Relaxed point defects in CaY2Se4 (I-42d)

Each is one defect in a periodic cell, named by the atoms that it adds and removes. Nearby atoms may have rearranged, and its site needn't be the most stable one. Unless it was free, the lattice is the bulk crystal's, which may come from another functional.

Se in place of one Ca atom (Ca7Se33Y16, charge -1, atomic moments summing to 0.7 μB), relaxed in r2SCAN+rVV10:
56
Lattice="-8.7181 8.7181 0 8.7181 8.7181 0 0 8.7181 -8.7304" pbc="T T T"
Se -1.014 9.638 -8.421
Se -5.925 16.795 -8.237
Se 2.709 16.794 -8.198
Se 5.45 17.738 -8.155
Se -2.791 18.006 -8.239
Y -3.322 15.238 -7.667
Y -5.461 19.563 -7.709
Y 3.168 19.636 -7.655
Y 5.515 15.004 -7.593
Se -2.8 12.397 -7.098
Se -5.936 13.698 -7.079
Se 2.848 13.67 -7.053
Se -2.754 21.03 -7.036
Ca 0.023 13.081 -6.555
Ca 0.01 21.798 -6.522
Se -0.65 7.136 -5.968
Se 0.737 10.298 -6.007
Se -0.629 15.853 -5.985
Se 0.623 18.989 -6.03
Y -2.14 9.742 -5.53
Y -6.566 16.306 -5.531
Y -2.163 18.494 -5.495
Y 2.185 16.277 -5.435
Se -4.951 10.247 -4.925
Se 3.73 10.267 -4.907
Se 4.985 15.81 -4.886
Se -3.749 15.853 -4.914
Ca -4.318 13.043 -4.359
Ca 4.377 13.028 -4.276
Se -1.511 12.48 -3.859
Se -7.101 13.694 -3.859
Se 7.203 12.466 -3.84
Se 1.598 13.703 -3.808
Y -1.113 6.533 -3.256
Y -7.583 10.884 -3.274
Y 1.139 10.911 -3.244
Y -1.053 15.281 -3.182
Se -1.562 9.355 -2.752
Se 1.55 8.093 -2.744
Se 1.56 16.826 -2.734
Se -1.614 18.069 -2.743
Ca 4.338 8.694 -2.32
Ca -4.349 8.691 -2.213
Se -3.736 5.902 -1.68
Se -4.873 11.489 -1.702
Se -3.727 14.64 -1.671
Se 3.789 11.487 -1.64
Y -2.016 3.25 -1.077
Y 2.204 5.51 -1.105
Y -2.116 11.981 -1.118
Y 2.137 14.34 -1.057
Se 0.848 2.994 -0.594
Se -0.628 5.939 -0.501
Se 0.653 11.487 -0.516
Se -0.655 14.591 -0.461
Ca -0.033 8.711 -0.027

Se in place of one Ca atom (Ca7Se33Y16, charge -3, atomic moments summing to 0.7 μB), loosely relaxed in r2SCAN+rVV10:
56
Lattice="-8.7181 8.7181 0 8.7181 8.7181 0 0 8.7181 -8.7304" pbc="T T T"
Ca -0.018 17.585 -8.634
Se -5.773 16.643 -8.203
Se 2.712 16.86 -8.239
Se 5.783 17.922 -8.19
Se -2.783 18.076 -8.239
Y 2.669 10.738 -7.817
Y -3.217 15.244 -7.711
Y 5.648 15.166 -7.648
Y 3.313 19.571 -7.639
Se -2.738 12.401 -7.145
Se -5.901 13.606 -7.062
Se 2.87 13.69 -7.069
Se -2.657 21.182 -6.99
Ca -0.006 13.1 -6.388
Ca 0.079 21.771 -6.421
Se -0.601 7.122 -5.964
Se -0.635 15.854 -5.983
Se 0.536 10.304 -5.912
Se 0.649 18.993 -5.932
Y -2.19 9.747 -5.521
Y 2.206 16.198 -5.548
Y -6.525 16.279 -5.516
Y -2.215 18.617 -5.545
Se 3.672 10.26 -5.037
Se -4.934 10.237 -4.892
Se -3.764 15.78 -4.941
Se 5.013 15.809 -4.933
Ca -4.408 13.027 -4.335
Ca 4.385 12.994 -4.346
Se -1.611 12.472 -3.799
Se 1.595 13.619 -3.819
Se -7.159 13.668 -3.77
Se 7.153 12.377 -3.68
Y -1.194 6.512 -3.252
Y 1.13 10.879 -3.246
Y -1.058 15.222 -3.209
Y -7.658 10.781 -3.011
Se 1.64 16.688 -2.897
Se -1.715 17.916 -2.914
Se 1.57 8.119 -2.775
Se -1.583 9.347 -2.746
Ca 4.332 8.66 -2.268
Ca -4.362 8.687 -2.224
Se -3.78 5.923 -1.718
Se 3.792 11.452 -1.673
Se -5.028 11.44 -1.63
Se -3.754 14.604 -1.642
Y 2.142 5.758 -1.059
Y 2.168 14.267 -1.055
Y 6.691 11.373 -0.986
Y -2.19 11.948 -1.036
Se 0.392 0.921 -0.488
Se -0.681 6.261 -0.532
Se 0.649 11.554 -0.521
Se -0.619 14.638 -0.494
Se 0.567 3.563 -0.414

Se in place of one Ca atom (Ca7Se33Y16, charge -5, atomic moments summing to 0.7 μB), relaxed in r2SCAN+rVV10:
56
Lattice="-8.7181 8.7181 0 8.7181 8.7181 0 0 8.7181 -8.7304" pbc="T T T"
Ca -0.02 17.659 -8.529
Se -5.746 16.604 -8.214
Se 2.691 16.924 -8.243
Se 5.752 17.88 -8.194
Se -2.791 18.085 -8.23
Y 2.514 10.674 -7.921
Y 5.643 15.132 -7.654
Y -3.185 15.236 -7.726
Y 3.444 19.594 -7.686
Se -2.686 12.393 -7.163
Se -5.882 13.59 -7.06
Se 2.895 13.739 -7.06
Se -2.62 21.19 -6.976
Ca 0.021 13.121 -6.459
Ca 0.109 21.754 -6.364
Se -0.576 7.113 -5.965
Se -0.612 15.85 -5.968
Se 0.526 10.345 -5.861
Se 0.647 19 -5.861
Y -2.171 9.683 -5.554
Y -2.213 18.653 -5.557
Y -6.501 16.279 -5.51
Y 2.215 16.273 -5.547
Se 3.667 10.261 -5.083
Se -4.877 10.227 -4.969
Se -3.768 15.737 -4.951
Se 5.013 15.797 -4.952
Ca 4.372 12.988 -4.36
Ca -4.452 12.995 -4.267
Se -1.634 12.493 -3.782
Se 1.591 13.619 -3.828
Se -7.186 13.709 -3.758
Se 7.114 12.396 -3.698
Y -1.217 6.503 -3.255
Y 1.126 10.904 -3.217
Y -1.018 15.209 -3.209
Se -1.724 17.89 -2.957
Se 1.642 16.674 -2.882
Se 1.573 8.158 -2.793
Se -1.586 9.351 -2.769
Y -7.83 10.747 -2.817
Ca -4.373 8.702 -2.311
Ca 4.336 8.675 -2.299
Se -3.806 5.957 -1.733
Se -4.985 11.389 -1.651
Se 3.808 11.459 -1.711
Se -3.784 14.617 -1.633
Y 2.163 14.251 -1.056
Y 2.108 5.861 -1.043
Y 6.863 11.251 -0.967
Y -2.214 11.932 -1.035
Se -0.706 6.396 -0.541
Se 0.632 11.563 -0.522
Se -0.653 14.586 -0.505
Se 0.274 0.701 -0.356
Se 0.678 3.656 -0.445

Se in place of one Y atom (Ca8Se33Y15, charge +1), relaxed in r2SCAN+rVV10:
56
Lattice="-8.7181 8.7181 0 8.7181 8.7181 0 0 8.7181 -8.7304" pbc="T T T"
Se -5.857 16.721 -8.189
Se -2.686 18.028 -8.233
Se 5.946 18.048 -8.222
Se 2.839 16.566 -8.136
Y 5.563 15.245 -7.659
Y 3.215 19.573 -7.679
Y -3.257 15.294 -7.65
Se 2.766 13.747 -7.165
Se 2.613 11.198 -7.139
Se -2.796 12.439 -7.069
Se -5.879 13.621 -7.103
Se -2.707 21.236 -7.028
Ca 0.044 21.817 -6.551
Ca -0.042 13.094 -6.55
Se 0.601 9.873 -6.137
Se 0.633 18.99 -6.059
Se -0.603 7.344 -5.953
Se -0.589 15.86 -6.004
Y -6.436 16.179 -5.477
Y -2.173 18.641 -5.543
Y -2.333 9.879 -5.431
Y 2.164 16.405 -5.365
Se 3.62 10.47 -5.008
Se -5.051 10.272 -4.919
Se -3.697 15.929 -4.867
Se 4.99 15.901 -4.923
Ca -4.33 13.055 -4.345
Ca 4.431 13.16 -4.296
Se -7.163 13.707 -3.942
Se 1.59 13.662 -3.87
Se -1.527 12.414 -3.849
Se 7.202 12.469 -3.835
Y -7.585 10.903 -3.277
Y -1.082 15.237 -3.264
Y -1.093 6.548 -3.213
Y 1.051 10.877 -3.244
Se -1.594 18.073 -2.776
Se 1.62 8.096 -2.73
Se -1.578 9.337 -2.727
Se 1.552 16.814 -2.669
Ca 4.418 8.618 -2.066
Ca -4.383 8.761 -1.989
Se -3.712 5.902 -1.676
Se 3.758 11.427 -1.734
Se -5.055 11.552 -1.748
Se -3.685 14.581 -1.665
Y 2.203 5.369 -1.212
Y 6.522 11.951 -1.097
Y 2.202 14.201 -1.088
Y -2.275 11.885 -1.046
Se 0.576 2.787 -0.543
Se -0.585 5.889 -0.515
Se 0.643 11.491 -0.536
Se -0.59 14.62 -0.495
Ca 0.062 17.41 -0.128
Ca 0.049 8.66 -0.001

Se in place of one Y atom (Ca8Se33Y15, charge -1), loosely relaxed in r2SCAN+rVV10:
56
Lattice="-8.7181 8.7181 0 8.7181 8.7181 0 0 8.7181 -8.7304" pbc="T T T"
Ca 0.067 8.77 -8.652
Se -2.544 17.976 -8.262
Se 2.86 16.826 -8.164
Se 5.948 18.042 -8.234
Se -5.763 17.049 -8.027
Y 5.503 15.207 -7.632
Y -3.171 15.301 -7.618
Y 3.259 19.634 -7.644
Se 3.258 10.727 -7.443
Se -5.903 13.855 -7.189
Se -2.814 12.469 -7.068
Se 2.899 13.704 -7.079
Se -2.604 21.235 -7.034
Ca 0.079 12.996 -6.63
Ca 0.101 21.822 -6.538
Se -0.634 7.119 -6.003
Se -0.59 15.806 -6.013
Se 0.624 18.983 -6.039
Se 0.382 10.221 -5.943
Y 2.177 16.329 -5.453
Y -2.206 18.646 -5.546
Y 2.145 7.627 -5.41
Y -2.29 9.764 -5.439
Se 3.582 10.377 -5.033
Se -5.036 10.315 -4.882
Se -3.746 15.92 -4.874
Se 4.981 15.893 -4.877
Ca 4.351 13.106 -4.46
Ca -4.351 13.094 -4.351
Se 1.528 13.649 -3.92
Se -7.144 13.698 -3.864
Se -1.621 12.454 -3.757
Se 7.125 12.479 -3.837
Y -1.094 6.521 -3.259
Y 0.929 10.872 -3.323
Y -1.104 15.247 -3.27
Y 1.073 19.596 -3.259
Se -1.62 18.053 -2.798
Se 1.578 8.126 -2.697
Se -1.603 9.297 -2.714
Se 1.574 16.794 -2.666
Ca 4.388 8.631 -2.056
Ca -4.372 8.731 -2.109
Se 3.722 11.447 -1.752
Se -3.78 5.925 -1.629
Se -5.089 11.467 -1.617
Se -3.733 14.575 -1.643
Y 2.138 14.007 -1.222
Y 2.202 5.273 -1.06
Y 6.487 11.998 -1.114
Y -2.263 11.864 -1.019
Se 0.475 2.802 -0.601
Se -0.591 5.908 -0.533
Se 0.632 11.516 -0.532
Se -0.561 14.694 -0.529
Ca 0.127 8.664 -0.049

Se in place of one Y atom (Ca8Se33Y15, charge -3), relaxed in r2SCAN+rVV10:
56
Lattice="-8.7181 8.7181 0 8.7181 8.7181 0 0 8.7181 -8.7304" pbc="T T T"
Se -5.902 16.554 -8.449
Se -2.564 17.94 -8.391
Se 2.845 16.884 -8.251
Se 5.989 18.042 -8.257
Y 5.478 15.242 -7.679
Y -3.264 15.264 -7.707
Y 3.27 19.615 -7.6
Se -2.749 12.486 -7.087
Se -2.654 21.274 -7.065
Se -5.902 13.62 -7.047
Se 2.855 13.819 -7.004
Se -5.054 18.881 -6.659
Ca 0.104 13.063 -6.622
Ca 0.066 21.816 -6.501
Se -0.546 7.179 -6.052
Se -0.632 15.815 -6.067
Se 0.547 18.97 -6.057
Se 0.46 10.319 -5.988
Y 2.258 7.994 -5.628
Y 2.164 16.346 -5.557
Y -2.412 18.617 -5.628
Y -2.24 9.811 -5.496
Se 5.028 15.976 -4.955
Se -5.016 10.29 -4.897
Se -3.787 15.931 -4.938
Ca 4.361 13.281 -4.465
Se 3.626 10.587 -4.354
Ca -4.422 13.093 -4.339
Se 7.122 12.51 -3.866
Se -1.645 12.504 -3.793
Se -7.179 13.673 -3.807
Se 1.521 13.689 -3.821
Y -0.981 6.552 -3.308
Y 0.843 10.922 -3.286
Y -1.056 15.293 -3.309
Y 1.014 19.608 -3.31
Se 1.535 8.135 -2.791
Se -1.624 9.323 -2.782
Se 1.522 16.834 -2.827
Se -1.651 18.074 -2.835
Ca -4.418 8.734 -2.128
Ca 4.329 8.694 -2.104
Se -3.701 5.907 -1.742
Se -5.046 11.489 -1.699
Se -3.781 14.632 -1.671
Se 3.752 11.53 -1.551
Y -2.17 3.301 -1.129
Y -2.318 11.916 -1.053
Y 2.181 14.101 -1.076
Y 2.231 5.158 -1.029
Se 0.54 2.753 -0.579
Se -0.556 5.887 -0.563
Se -0.622 14.675 -0.57
Se 0.56 11.53 -0.54
Ca 0.122 8.674 -0.099
Ca -8.63 8.716 -0.016

Se in place of one Y atom (Ca8Se33Y15, charge -5), loosely relaxed in r2SCAN+rVV10:
56
Lattice="-8.7181 8.7181 0 8.7181 8.7181 0 0 8.7181 -8.7304" pbc="T T T"
Se -5.881 16.542 -8.432
Se -2.509 17.926 -8.35
Se 2.848 16.984 -8.186
Se 6.047 18.031 -8.212
Y -3.179 15.283 -7.697
Y 5.534 15.252 -7.684
Y 3.287 19.66 -7.465
Se 2.82 13.945 -7.167
Se -2.538 21.348 -7.139
Se -2.693 12.513 -7.007
Se -5.903 13.64 -6.991
Se -5.053 19.28 -6.948
Ca 0.16 13.054 -6.643
Ca 0.113 21.816 -6.455
Se -0.559 15.756 -6.071
Se 0.516 18.951 -6.052
Se -0.498 7.192 -6.034
Se 0.398 10.353 -5.977
Y 2.428 8.37 -5.673
Y -2.711 18.714 -5.623
Y -2.24 9.682 -5.463
Y 2.193 16.345 -5.539
Se -3.76 15.915 -4.996
Ca 4.142 12.875 -4.934
Se 5.005 15.782 -4.934
Se -4.954 10.212 -4.833
Ca -4.43 13.089 -4.37
Se 3.54 10.284 -3.954
Se 6.975 12.467 -3.879
Se -1.645 12.502 -3.756
Se -7.263 13.512 -3.831
Se 1.583 13.613 -3.814
Y -1.048 6.492 -3.335
Y 0.865 10.824 -3.273
Y -1.056 15.293 -3.327
Y 0.841 19.526 -3.312
Se 1.503 7.957 -2.783
Se -1.629 9.272 -2.755
Se 1.528 16.814 -2.825
Se -1.697 18.036 -2.833
Ca -4.432 8.752 -2.048
Ca 4.301 8.751 -1.866
Se -5.035 11.528 -1.77
Se -3.665 5.955 -1.707
Se -3.777 14.667 -1.681
Se 3.847 11.651 -1.258
Y 2.205 5.163 -1.163
Y -2.172 3.4 -1.065
Y -2.323 11.898 -1.07
Y 2.258 14.063 -1.042
Se 0.537 2.74 -0.58
Se -0.549 5.878 -0.571
Se 0.559 11.513 -0.558
Se -0.576 14.684 -0.601
Ca 0.149 8.665 -0.102
Ca -8.592 8.695 0

Se in place of one Y atom (Ca8Se33Y15, charge -2, atomic moments summing to 0.7 μB), loosely relaxed in r2SCAN+rVV10:
56
Lattice="-8.7181 8.7181 0 8.7181 8.7181 0 0 8.7181 -8.7304" pbc="T T T"
Se -2.547 17.935 -8.392
Se -5.838 16.702 -8.292
Se 5.979 18.04 -8.264
Se 2.855 16.862 -8.232
Y -3.22 15.25 -7.7
Y 5.47 15.241 -7.679
Y 3.249 19.618 -7.629
Se -2.767 12.465 -7.084
Se -5.905 13.658 -7.097
Se -2.664 21.253 -7.073
Se 2.848 13.81 -7.007
Se -5.044 19.024 -6.758
Ca 0.09 13.054 -6.624
Ca 0.068 21.806 -6.513
Se -0.57 7.165 -6.051
Se 0.56 18.962 -6.054
Se 0.465 10.299 -5.988
Se -0.634 15.818 -6.049
Y -2.371 18.603 -5.628
Y 2.178 7.944 -5.541
Y -2.247 9.811 -5.499
Y 2.165 16.344 -5.526
Se -3.812 15.958 -4.967
Se -5.026 10.294 -4.916
Se 5.023 15.965 -4.944
Ca 4.353 13.255 -4.48
Se 3.582 10.522 -4.41
Ca -4.419 13.098 -4.359
Se 7.112 12.501 -3.866
Se -1.643 12.506 -3.801
Se -7.182 13.682 -3.824
Se 1.521 13.682 -3.835
Y -1.004 6.547 -3.306
Y 0.831 10.924 -3.283
Y -1.054 15.285 -3.289
Y 1.045 19.598 -3.303
Se 1.535 8.139 -2.753
Se -1.62 9.328 -2.784
Se 1.55 16.814 -2.754
Se -1.634 18.07 -2.838
Ca -4.394 8.743 -2.132
Ca 4.355 8.668 -2.097
Se -3.732 5.913 -1.722
Se -5.052 11.491 -1.703
Se -3.757 14.616 -1.681
Se 3.742 11.506 -1.625
Y -2.316 11.901 -1.066
Y 6.545 12.002 -1.128
Y 2.178 14.105 -1.106
Y 2.232 5.18 -1.037
Se 0.545 2.767 -0.584
Se -0.565 5.887 -0.564
Se 0.568 11.533 -0.538
Se -0.598 14.689 -0.546
Ca 0.132 8.667 -0.09
Ca -8.642 8.74 -0.008

Se in place of one Y atom (Ca8Se33Y15, charge -4, atomic moments summing to 0.7 μB), loosely relaxed in r2SCAN+rVV10:
56
Lattice="-8.7181 8.7181 0 8.7181 8.7181 0 0 8.7181 -8.7304" pbc="T T T"
Se -5.895 16.54 -8.434
Se -2.537 17.937 -8.372
Se 2.847 16.927 -8.209
Se 6.016 18.035 -8.233
Y -3.238 15.266 -7.702
Y 5.514 15.25 -7.691
Y 3.286 19.634 -7.521
Se 2.824 13.868 -7.096
Se -2.581 21.325 -7.11
Se -2.723 12.495 -7.035
Se -5.897 13.624 -7.016
Se -5.009 19.106 -6.806
Ca 0.114 13.072 -6.618
Ca 0.099 21.827 -6.472
Se -0.603 15.809 -6.059
Se -0.506 7.198 -6.03
Se 0.43 10.349 -5.995
Se 0.526 18.963 -6.044
Y 2.362 8.221 -5.641
Y -2.507 18.62 -5.612
Y -2.235 9.735 -5.48
Y 2.188 16.334 -5.537
Se -3.767 15.913 -4.959
Se -4.984 10.237 -4.852
Se 5.02 15.849 -4.943
Ca 4.26 13.025 -4.769
Ca -4.433 13.084 -4.352
Se 3.519 10.378 -4.137
Se 7.036 12.471 -3.872
Se -1.644 12.503 -3.777
Se -7.231 13.578 -3.818
Se 1.561 13.643 -3.825
Y -1.04 6.512 -3.322
Y 0.844 10.867 -3.277
Y -1.049 15.284 -3.308
Y 0.931 19.561 -3.298
Se 1.505 8.024 -2.773
Se -1.631 9.294 -2.769
Se 1.529 16.815 -2.819
Se -1.672 18.041 -2.821
Ca -4.428 8.741 -2.077
Ca 4.295 8.733 -1.982
Se -3.686 5.927 -1.727
Se -5.041 11.508 -1.71
Se -3.781 14.652 -1.679
Se 3.81 11.594 -1.366
Y -2.178 3.359 -1.087
Y 2.207 5.177 -1.106
Y -2.312 11.92 -1.066
Y 2.229 14.068 -1.059
Se 0.536 2.755 -0.575
Se -0.565 5.884 -0.56
Se -0.593 14.68 -0.583
Se 0.56 11.516 -0.547
Ca 0.135 8.669 -0.102
Ca -8.607 8.708 -0.005

Ca in place of one Se atom (Ca9Se31Y16, charge +2), loosely relaxed in r2SCAN+rVV10:
56
Lattice="-8.7181 8.7181 0 8.7181 8.7181 0 0 8.7181 -8.7304" pbc="T T T"
Ca 0.786 20.645 -8.659
Se -2.806 18.041 -8.254
Se 6.004 18.033 -8.261
Se -5.9 16.805 -8.206
Se 2.82 16.823 -8.196
Y 5.417 15.225 -7.666
Y -3.254 15.254 -7.67
Y -5.434 19.594 -7.626
Y 3.689 19.488 -7.481
Se -6.05 13.581 -7.193
Se -2.688 21.16 -7.163
Se -2.771 12.462 -7.091
Se 2.835 13.668 -7.091
Ca 0.023 13.097 -6.562
Se 0.612 19.118 -6.245
Se 0.654 10.289 -6.088
Ca -0.102 21.971 -6.059
Se -0.64 7.249 -6.012
Se -0.623 15.917 -6.044
Y 2.207 16.232 -5.478
Y -2.191 18.525 -5.509
Y 2.181 7.671 -5.438
Y -2.102 9.803 -5.434
Se -3.754 15.86 -4.943
Se 4.997 15.855 -4.922
Se -4.973 10.231 -4.795
Se 3.746 10.291 -4.835
Ca 4.342 13.081 -4.467
Ca -4.38 13.081 -4.403
Se -1.579 12.455 -3.931
Se 1.564 13.715 -3.871
Se 7.105 12.444 -3.791
Se -7.136 13.715 -3.818
Y 0.927 10.875 -3.317
Y -1.103 15.217 -3.304
Y 1.081 19.623 -3.312
Y -1.128 6.58 -3.227
Se 1.548 16.865 -2.757
Se 1.514 8.106 -2.705
Se -1.615 9.327 -2.724
Se -1.574 18.041 -2.731
Ca -4.339 8.735 -2.233
Ca 4.304 8.746 -2.203
Se -3.67 5.858 -1.722
Se -5.067 11.509 -1.68
Se -3.706 14.644 -1.704
Se 3.204 11.498 -1.456
Y -2.297 11.881 -1.258
Y 2.327 14.542 -1.242
Y 2.208 5.459 -1.094
Y 6.587 11.912 -1.082
Se 0.619 2.77 -0.551
Se -0.493 14.415 -0.559
Se -0.617 5.855 -0.513
Ca -0.049 8.611 -0.09
Ca 0.026 17.388 -0.029

Ca in place of one Se atom (Ca9Se31Y16, charge +4), relaxed in r2SCAN+rVV10:
56
Lattice="-8.7181 8.7181 0 8.7181 8.7181 0 0 8.7181 -8.7304" pbc="T T T"
Ca 0.026 17.163 -8.694
Ca 0.538 20.593 -8.6
Se -2.744 18.083 -8.276
Se 5.978 18.062 -8.26
Se -5.854 16.789 -8.22
Se 2.855 16.801 -8.183
Y -3.221 15.269 -7.684
Y 5.432 15.249 -7.648
Y -5.44 19.583 -7.618
Y 3.602 19.506 -7.467
Se -6.146 13.542 -7.194
Se -2.625 21.165 -7.192
Se -2.799 12.47 -7.077
Se 2.897 13.669 -7.08
Ca 0.043 13.113 -6.584
Se 0.658 10.261 -6.189
Se 0.627 19.098 -6.248
Se -0.644 7.273 -6.029
Se -0.609 15.92 -6.047
Ca -0.104 21.996 -5.999
Y 2.237 16.229 -5.455
Y -6.527 16.344 -5.46
Y -2.184 18.528 -5.497
Y -2.131 9.834 -5.44
Se -3.74 15.876 -4.96
Se 5.061 15.913 -4.863
Se -4.961 10.232 -4.785
Se 3.76 10.318 -4.83
Ca -4.391 13.103 -4.465
Ca 4.383 13.117 -4.471
Se -1.545 12.455 -3.914
Se 1.585 13.726 -3.909
Se 7.119 12.44 -3.77
Se -7.136 13.725 -3.795
Y 1.045 10.881 -3.564
Y -1.074 15.239 -3.325
Y 1.046 19.613 -3.311
Y -1.078 6.593 -3.219
Se 1.519 8.114 -2.719
Se 1.565 16.858 -2.747
Se -1.574 18.042 -2.722
Se -1.447 9.489 -2.584
Ca -4.297 8.7 -2.196
Ca 4.297 8.754 -2.196
Se -3.661 5.792 -1.712
Se -5.141 11.49 -1.707
Se -3.713 14.672 -1.714
Se 2.863 11.463 -1.419
Y -2.554 12 -1.296
Y 2.325 14.492 -1.231
Y 2.233 5.458 -1.084
Y -2.07 3.181 -1.045
Se -0.501 14.35 -0.618
Se 0.643 2.76 -0.543
Se -0.609 5.808 -0.512
Ca 0.033 17.356 -0.06

Ca in place of one Se atom (Ca9Se31Y16, charge +3, atomic moments summing to 0.5 μB), loosely relaxed in r2SCAN+rVV10:
56
Lattice="-8.7181 8.7181 0 8.7181 8.7181 0 0 8.7181 -8.7304" pbc="T T T"
Ca 0.675 20.656 -8.612
Se 5.98 18.044 -8.264
Se -2.78 18.052 -8.273
Se -5.882 16.798 -8.216
Se 2.832 16.808 -8.192
Y 5.436 15.225 -7.663
Y -3.237 15.258 -7.672
Y -5.439 19.585 -7.621
Y 3.631 19.497 -7.48
Se -6.093 13.573 -7.184
Se -2.628 21.159 -7.184
Se -2.794 12.46 -7.082
Se 2.873 13.662 -7.079
Ca 0.031 13.1 -6.571
Se 0.629 19.108 -6.248
Se 0.659 10.281 -6.108
Se -0.614 15.92 -6.056
Se -0.637 7.255 -6.027
Ca -0.09 21.981 -6.008
Y 2.221 16.231 -5.469
Y -2.186 18.528 -5.508
Y 2.189 7.662 -5.447
Y -2.12 9.801 -5.448
Se -3.746 15.87 -4.95
Se 5.023 15.869 -4.911
Se -4.959 10.234 -4.8
Se 3.755 10.302 -4.828
Ca 4.354 13.092 -4.46
Ca -4.388 13.097 -4.436
Se -1.572 12.451 -3.932
Se 1.565 13.718 -3.886
Se 7.112 12.437 -3.777
Se -7.133 13.727 -3.794
Y 0.944 10.892 -3.391
Y -1.089 15.232 -3.324
Y 1.074 19.616 -3.303
Y -1.109 6.581 -3.227
Se 1.553 16.858 -2.756
Se 1.506 8.124 -2.708
Se -1.576 9.364 -2.703
Se -1.573 18.043 -2.727
Ca -4.33 8.717 -2.224
Ca 4.303 8.748 -2.195
Se -3.663 5.829 -1.718
Se -5.088 11.498 -1.687
Se -3.703 14.649 -1.711
Se 3.052 11.494 -1.445
Y -2.395 11.93 -1.282
Y 2.333 14.523 -1.238
Y -2.105 3.192 -1.056
Y 2.228 5.462 -1.078
Se -0.491 14.406 -0.601
Se 0.629 2.764 -0.542
Se -0.611 5.836 -0.514
Ca -0.016 8.542 -0.036
Ca 0.027 17.376 -0.037

Ca in place of one Se atom (Ca9Se31Y16, charge +1, atomic moments summing to 0.6 μB), loosely relaxed in r2SCAN+rVV10:
56
Lattice="-8.7181 8.7181 0 8.7181 8.7181 0 0 8.7181 -8.7304" pbc="T T T"
Ca 0.871 20.595 -8.662
Se -2.81 18.039 -8.251
Se 6.009 18.005 -8.266
Se -5.909 16.805 -8.215
Se 2.804 16.823 -8.212
Y 5.424 15.224 -7.659
Y -3.26 15.254 -7.661
Y -5.451 19.593 -7.633
Y 3.662 19.48 -7.492
Se -6.038 13.595 -7.18
Se -2.764 12.475 -7.091
Se 2.829 13.667 -7.094
Se -2.698 21.156 -7.143
Ca 0.02 13.09 -6.56
Se 0.595 19.104 -6.205
Se 0.633 10.281 -6.068
Ca -0.094 21.956 -6.074
Se -0.649 7.232 -6.013
Se -0.633 15.91 -6.041
Y -2.158 9.795 -5.465
Y 2.198 16.262 -5.489
Y -2.193 18.526 -5.51
Y 2.174 7.677 -5.445
Se 3.742 10.282 -4.862
Se 4.977 15.849 -4.927
Se -3.768 15.854 -4.941
Se -4.989 10.236 -4.777
Ca -4.377 13.074 -4.401
Ca 4.333 13.069 -4.435
Se -1.581 12.468 -3.913
Se 1.558 13.73 -3.894
Se 7.103 12.451 -3.794
Se -7.135 13.713 -3.817
Y 0.942 10.9 -3.299
Y -1.084 15.22 -3.288
Y 1.076 19.616 -3.303
Y -1.13 6.587 -3.221
Se 1.542 16.86 -2.754
Se 1.526 8.113 -2.71
Se -1.609 9.323 -2.742
Se -1.582 18.04 -2.74
Ca -4.345 8.749 -2.24
Ca 4.313 8.757 -2.185
Se -3.646 5.91 -1.72
Se -5.054 11.521 -1.67
Se -3.699 14.65 -1.698
Se 3.328 11.545 -1.524
Y 2.332 14.497 -1.255
Y -2.266 11.89 -1.232
Y 2.213 5.463 -1.095
Y 6.531 11.932 -1.085
Se 0.595 2.761 -0.55
Se -0.477 14.38 -0.558
Se -0.605 5.86 -0.511
Ca -0.055 8.619 -0.095
Ca 0.017 17.37 -0.029

Y in place of one Se atom (Ca8Se31Y17, charge +1, atomic moments summing to 1.4 μB), relaxed in r2SCAN+rVV10:
56
Lattice="-8.7181 8.7181 0 8.7181 8.7181 0 0 8.7181 -8.7304" pbc="T T T"
Se -2.826 18.023 -8.251
Se 5.999 18.019 -8.27
Se -5.906 16.816 -8.214
Se 2.809 16.81 -8.214
Y -3.26 15.241 -7.664
Y 5.448 15.21 -7.669
Y -5.435 19.594 -7.648
Y 3.637 19.506 -7.478
Se -6.039 13.597 -7.161
Se -2.666 21.144 -7.153
Se -2.767 12.457 -7.082
Se 2.857 13.666 -7.085
Ca 0.031 13.1 -6.564
Se 0.618 19.138 -6.249
Se 0.642 10.29 -6.093
Se -0.64 7.254 -6.007
Se -0.619 15.916 -6.031
Ca -0.082 21.975 -6.031
Y 2.182 7.675 -5.452
Y -2.137 9.807 -5.464
Y 2.205 16.261 -5.489
Y -2.177 18.513 -5.52
Se 3.767 10.279 -4.883
Se 4.982 15.837 -4.932
Se -3.763 15.851 -4.945
Se -4.981 10.229 -4.781
Ca -4.387 13.08 -4.391
Ca 4.328 13.069 -4.431
Se -1.578 12.451 -3.927
Se 1.551 13.729 -3.897
Se 7.098 12.437 -3.787
Se -7.143 13.716 -3.787
Y 0.968 10.886 -3.324
Y -1.077 15.222 -3.299
Y 1.076 19.615 -3.299
Y -1.128 6.575 -3.226
Se 1.522 16.869 -2.776
Se 1.515 8.104 -2.709
Se -1.621 9.326 -2.734
Se -1.59 18.039 -2.741
Ca -4.367 8.702 -2.236
Ca 4.303 8.757 -2.192
Se -3.631 5.852 -1.716
Se -5.076 11.494 -1.683
Se -3.716 14.653 -1.704
Se 3.246 11.513 -1.482
Y -2.302 11.868 -1.25
Y 2.34 14.5 -1.225
Y 2.212 5.459 -1.076
Y 6.556 11.925 -1.076
Se 0.59 2.769 -0.556
Se -0.506 14.43 -0.551
Se -0.597 5.878 -0.503
Ca -0.053 8.651 -0.094
Y 0.794 11.952 -0.001
Ca 0.024 17.383 -0.037
